Relaxed structures: Pb4AtI7

In Pb4AtI7, every Pb atom was replaced by Zn, Cd or Sn. Each began in the structure of Pb4AtI7, and the atoms and the lattice relaxed within its symmetry.

Pb4AtI7 (Cm), relaxed in LDA (CP2K):
{"group": "Cm", "cell": {"a": 28.692, "b": 4.447, "c": 7.701, "beta": 105.56}, "sites": [["At", "2a", 0.0702, 0, 0.071], ["I", "2a", 0.0668, 0.5, 0.5664], ["I", "2a", 0.1826, 0, 0.8477], ["I", "2a", 0.183, 0.5, 0.3509], ["I", "2a", 0.3179, 0, 0.3168], ["I", "2a", 0.3182, 0.5, 0.8188], ["I", "2a", 0.4311, 0.5, 0.2655], ["I", "2a", 0.4314, 0, 0.7642], ["Pb", "2a", 0.2502, 0.5, 0.0832], ["Pb", "2a", 0.2509, 0, 0.5842], ["Pb", "2a", 0.4986, 0, 0.1657], ["Pb", "2a", 0.499, 0.5, 0.6656]]}

Zn4AtI7 (Cm), relaxed in rVV10 (our DFT code):
{"group": "Cm", "cell": {"a": 27.88, "b": 4.127, "c": 7.133, "beta": 104.82}, "sites": [["At", "2a", 0.0635, 0, 0.064], ["I", "2a", 0.0607, 0.5, 0.5612], ["I", "2a", 0.1891, 0, 0.524], ["I", "2a", 0.1894, 0.5, 0.0224], ["I", "2a", 0.3115, 0, 0.3114], ["I", "2a", 0.3117, 0.5, 0.8107], ["I", "2a", 0.4376, 0, 0.1041], ["I", "2a", 0.4378, 0.5, 0.6032], ["Zn", "2a", 0.2501, 0.5, 0.417], ["Zn", "2a", 0.2509, 0, 0.9175], ["Zn", "2a", 0.4987, 0, 0.8314], ["Zn", "2a", 0.4992, 0.5, 0.3331]]}

Zn4AtI7 (Cm), relaxed in LDA (CP2K):
{"group": "Cm", "cell": {"a": 27.51, "b": 4.003, "c": 6.921, "beta": 104.57}, "sites": [["At", "2a", 0.0624, 0, 0.0631], ["I", "2a", 0.0591, 0.5, 0.5598], ["I", "2a", 0.1904, 0, 0.5244], ["I", "2a", 0.1906, 0.5, 0.0233], ["I", "2a", 0.3105, 0, 0.3104], ["I", "2a", 0.3106, 0.5, 0.8095], ["I", "2a", 0.4388, 0.5, 0.6051], ["I", "2a", 0.4389, 0, 0.1059], ["Zn", "2a", 0.2503, 0.5, 0.4165], ["Zn", "2a", 0.2509, 0, 0.917], ["Zn", "2a", 0.4986, 0, 0.8312], ["Zn", "2a", 0.4989, 0.5, 0.3338]]}

Cd4AtI7 (Cm), relaxed in rVV10 (our DFT code):
{"group": "Cm", "cell": {"a": 28.342, "b": 4.328, "c": 7.49, "beta": 105.32}, "sites": [["At", "2a", 0.0663, 0, 0.0663], ["Cd", "2a", 0.25, 0.5, 0.417], ["Cd", "2a", 0.2509, 0, 0.9174], ["Cd", "2a", 0.4987, 0, 0.8317], ["Cd", "2a", 0.4992, 0.5, 0.3327], ["I", "2a", 0.0634, 0.5, 0.5634], ["I", "2a", 0.1863, 0, 0.521], ["I", "2a", 0.1867, 0.5, 0.0189], ["I", "2a", 0.314, 0, 0.3148], ["I", "2a", 0.3144, 0.5, 0.8136], ["I", "2a", 0.4349, 0, 0.1024], ["I", "2a", 0.4352, 0.5, 0.6008]]}

Cd4AtI7 (Cm), relaxed in LDA (CP2K):
{"group": "Cm", "cell": {"a": 27.937, "b": 4.215, "c": 7.296, "beta": 105.14}, "sites": [["At", "2a", 0.4344, 0.5, 0.9343], ["Cd", "2a", 0.0009, 0, 0.3347], ["Cd", "2a", 0.0014, 0.5, 0.8343], ["Cd", "2a", 0.2491, 0.5, 0.4155], ["Cd", "2a", 0.2499, 0, 0.9169], ["I", "2a", 0.0642, 0.5, 0.2313], ["I", "2a", 0.0643, 0, 0.7303], ["I", "2a", 0.1863, 0, 0.1855], ["I", "2a", 0.1867, 0.5, 0.6873], ["I", "2a", 0.3124, 0, 0.6448], ["I", "2a", 0.3128, 0.5, 0.1473], ["I", "2a", 0.4377, 0, 0.4379]]}

Sn4AtI7 (Cm), relaxed in rVV10 (our DFT code):
{"group": "Cm", "cell": {"a": 29.098, "b": 4.541, "c": 7.86, "beta": 105.67}, "sites": [["At", "2a", 0.0704, 0, 0.0714], ["I", "2a", 0.0669, 0.5, 0.5664], ["I", "2a", 0.1824, 0, 0.8474], ["I", "2a", 0.1828, 0.5, 0.3511], ["I", "2a", 0.3178, 0, 0.3166], ["I", "2a", 0.3183, 0.5, 0.819], ["I", "2a", 0.4309, 0.5, 0.2652], ["I", "2a", 0.4314, 0, 0.7641], ["Sn", "2a", 0.2502, 0.5, 0.0829], ["Sn", "2a", 0.2509, 0, 0.5845], ["Sn", "2a", 0.4988, 0, 0.166], ["Sn", "2a", 0.4991, 0.5, 0.6656]]}

Sn4AtI7 (Cm), relaxed in LDA (CP2K):
{"group": "Cm", "cell": {"a": 28.524, "b": 4.412, "c": 7.64, "beta": 105.5}, "sites": [["At", "2a", 0.0698, 0, 0.0707], ["I", "2a", 0.0664, 0.5, 0.5658], ["I", "2a", 0.1829, 0, 0.8477], ["I", "2a", 0.1833, 0.5, 0.3513], ["I", "2a", 0.3173, 0, 0.3162], ["I", "2a", 0.3179, 0.5, 0.8187], ["I", "2a", 0.4314, 0.5, 0.2657], ["I", "2a", 0.4319, 0, 0.765], ["Sn", "2a", 0.2502, 0.5, 0.0828], ["Sn", "2a", 0.2509, 0, 0.5845], ["Sn", "2a", 0.4989, 0, 0.1663], ["Sn", "2a", 0.4991, 0.5, 0.6654]]}

Sn4AtI7 (Cm), held on the lattice of Pb4AtI7, relaxed in r2SCAN+rVV10 (our DFT code):
{"group": "Cm", "cell": {"a": 29.47, "b": 4.567, "c": 7.904, "beta": 105.55}, "sites": [["At", "2a", 0.067, 0, 0.066], ["I", "2a", 0.0635, 0.5, 0.5639], ["I", "2a", 0.1859, 0, 0.5204], ["I", "2a", 0.1862, 0.5, 0.0186], ["I", "2a", 0.3144, 0, 0.3156], ["I", "2a", 0.3146, 0.5, 0.8137], ["I", "2a", 0.4347, 0.5, 0.6], ["I", "2a", 0.4349, 0, 0.1029], ["Sn", "2a", 0.2502, 0.5, 0.4173], ["Sn", "2a", 0.2505, 0, 0.917], ["Sn", "2a", 0.499, 0.5, 0.3326], ["Sn", "2a", 0.4991, 0, 0.8319]]}

Sn4AtI7 (Cm), held on the lattice of Pb4AtI7, relaxed in rVV10 (our DFT code):
{"group": "Cm", "cell": {"a": 29.198, "b": 4.613, "c": 7.986, "beta": 105.87}, "sites": [["At", "2a", 0.0693, 0, 0.0703], ["I", "2a", 0.0658, 0.5, 0.5651], ["I", "2a", 0.1836, 0, 0.8486], ["I", "2a", 0.184, 0.5, 0.3522], ["I", "2a", 0.3167, 0, 0.3156], ["I", "2a", 0.3171, 0.5, 0.8177], ["I", "2a", 0.4321, 0.5, 0.2663], ["I", "2a", 0.4326, 0, 0.7653], ["Sn", "2a", 0.2502, 0.5, 0.083], ["Sn", "2a", 0.2508, 0, 0.5844], ["Sn", "2a", 0.4989, 0, 0.1661], ["Sn", "2a", 0.499, 0.5, 0.6654]]}

Sn4AtI7 (Cm), held on the lattice of Pb4AtI7, relaxed in LDA (CP2K):
{"group": "Cm", "cell": {"a": 28.697, "b": 4.447, "c": 7.703, "beta": 105.57}, "sites": [["At", "2a", 0.0691, 0, 0.0684], ["I", "2a", 0.0654, 0.5, 0.5661], ["I", "2a", 0.1839, 0, 0.5187], ["I", "2a", 0.1842, 0.5, 0.0167], ["I", "2a", 0.3166, 0, 0.3174], ["I", "2a", 0.3169, 0.5, 0.816], ["I", "2a", 0.4324, 0.5, 0.5981], ["I", "2a", 0.4327, 0, 0.0998], ["Sn", "2a", 0.2502, 0.5, 0.4173], ["Sn", "2a", 0.2508, 0, 0.9173], ["Sn", "2a", 0.4989, 0, 0.8317], ["Sn", "2a", 0.499, 0.5, 0.3325]]}
